Relaxed crystal structures

NaDyTi2O6 (Pmc21), relaxed in r2SCAN:
{"group": "Pmc2_1", "cell": {"a": 7.654, "b": 5.297, "c": 5.436}, "sites": [["Dy", "2a", 0, 0.7373, 0.06], ["Na", "2b", 0.5, 0.7464, 0.9818], ["Ti", "4c", 0.2596, 0.2391, 0.0163], ["O", "2a", 0, 0.8418, 0.4703], ["O", "2b", 0.5, 0.6846, 0.5211], ["O", "4c", 0.1917, 0.4553, 0.2834], ["O", "4c", 0.2739, 0.0587, 0.69]]}

KDyTi2O6 (Pmc21), relaxed in r2SCAN:
{"group": "Pmc2_1", "cell": {"a": 7.739, "b": 5.415, "c": 5.511}, "sites": [["Dy", "2a", 0, 0.7445, 0.055], ["K", "2b", 0.5, 0.7475, -0.0091], ["Ti", "4c", 0.2532, 0.2396, 0.0167], ["O", "2a", 0, 0.8291, 0.4675], ["O", "2b", 0.5, 0.7235, 0.5006], ["O", "4c", 0.1931, 0.4651, 0.2722], ["O", "4c", 0.2529, 0.04, 0.7039]]}

LiDyTi2O6 (Pmc21), relaxed in r2SCAN:
{"group": "Pmc2_1", "cell": {"a": 7.519, "b": 5.228, "c": 5.495}, "sites": [["Dy", "2a", 0, 0.7299, 0.062], ["Li", "2b", 0.5, 0.7075, 1.1227], ["Ti", "4c", 0.2634, 0.2331, 0.0244], ["O", "2a", 0, 0.8494, 0.4635], ["O", "2b", 0.5, 0.6506, 0.498], ["O", "4c", 0.1894, 0.4486, 0.2774], ["O", "4c", 0.287, 0.0718, 0.6794]]}

LiDyTi2O6 (R3), relaxed in r2SCAN:
{"group": "R3", "cell": {"a": 5.288, "c": 13.492}, "sites": [["Dy", "3a", 0, 0, 0.265], ["Li", "3a", 0, 0, 0.7829], ["Ti", "3a", 0, 0, -0.0002], ["Ti", "3a", 0, 0, 0.496], ["O", "9b", 0.0747, 0.3419, 0.0634], ["O", "9b", 0.6591, 0.9193, 0.5635]]}

NaDyTi2O6 (R3), relaxed in r2SCAN:
{"group": "R3", "cell": {"a": 5.377, "c": 13.439}, "sites": [["Dy", "3a", 0, 0, 0.265], ["Na", "3a", 0, 0, 0.7578], ["Ti", "3a", 0, 0, -0.0019], ["Ti", "3a", 0, 0, 0.4981], ["O", "9b", 0.1022, 0.3418, 0.0644], ["O", "9b", 0.666, 0.9221, 0.5673]]}

LiDyTi2O6 (Pmn21), relaxed in r2SCAN:
{"group": "Pmn2_1", "cell": {"a": 7.433, "b": 5.557, "c": 5.201}, "sites": [["Dy", "2a", 0, 0.8331, 0.98], ["Li", "2a", 0, 0.187, 0.485], ["Ti", "4b", 0.2559, 0.7214, 0.48], ["O", "2a", 0, 0.2233, 0.1098], ["O", "2a", 0, 0.7363, 0.4056], ["O", "4b", 0.2001, 0.0565, 0.7109], ["O", "4b", 0.1974, 0.5629, 0.8168]]}

NaDyTi2O6 (R3), relaxed in PBEsol:
{"group": "R3", "cell": {"a": 5.363, "c": 13.4}, "sites": [["Dy", "3a", 0, 0, 0.265], ["Na", "3a", 0, 0, 0.7561], ["Ti", "3a", 0, 0, -0.0028], ["Ti", "3a", 0, 0, 0.4975], ["O", "9b", 0.1038, 0.3426, 0.0639], ["O", "9b", 0.6656, 0.9222, 0.567]]}

NaDyTi2O6 (P21/m), relaxed in r2SCAN:
{"group": "P2_1/m", "cell": {"a": 5.453, "b": 7.556, "c": 5.312, "beta": 90.72}, "sites": [["Dy", "2e", 0.0558, 0.25, 0.9899], ["Na", "2e", 0.5402, 0.25, 0.5128], ["Ti", "2c", 0, 0, 0.5], ["Ti", "2b", 0.5, 0, 0], ["O", "2e", 0.4765, 0.25, 0.0851], ["O", "2e", 0.976, 0.25, 0.4091], ["O", "4f", 0.2791, 0.0527, 0.7198], ["O", "4f", 0.8028, 0.0394, 0.8039]]}

NaDyTi2O6 (P21/m), relaxed in r2SCAN:
{"group": "P2_1/m", "cell": {"a": 7.552, "b": 7.55, "c": 7.687, "beta": 91.53}, "sites": [["Dy", "2e", 0.0209, 0.25, 0.9663], ["Dy", "2e", 0.5413, 0.25, 0.9817], ["Na", "2e", 0.5172, 0.25, 0.4811], ["Na", "2e", 0.0173, 0.25, 0.4847], ["Ti", "4f", 0.2466, 0.0019, 0.2607], ["Ti", "4f", 0.2524, -0.0012, 0.7372], ["O", "2e", 0.2862, 0.25, 0.8183], ["O", "2e", 0.7724, 0.25, 0.2866], ["O", "2e", 0.6987, 0.25, 0.729], ["O", "2e", 0.1963, 0.25, 0.2102], ["O", "4f", 0.497, 0.0344, 0.1898], ["O", "4f", 0.002, 0.0519, 0.7218], ["O", "4f", 0.7985, 0.0485, -0.0005], ["O", "4f", 0.2897, 0.0403, 0.5009]]}
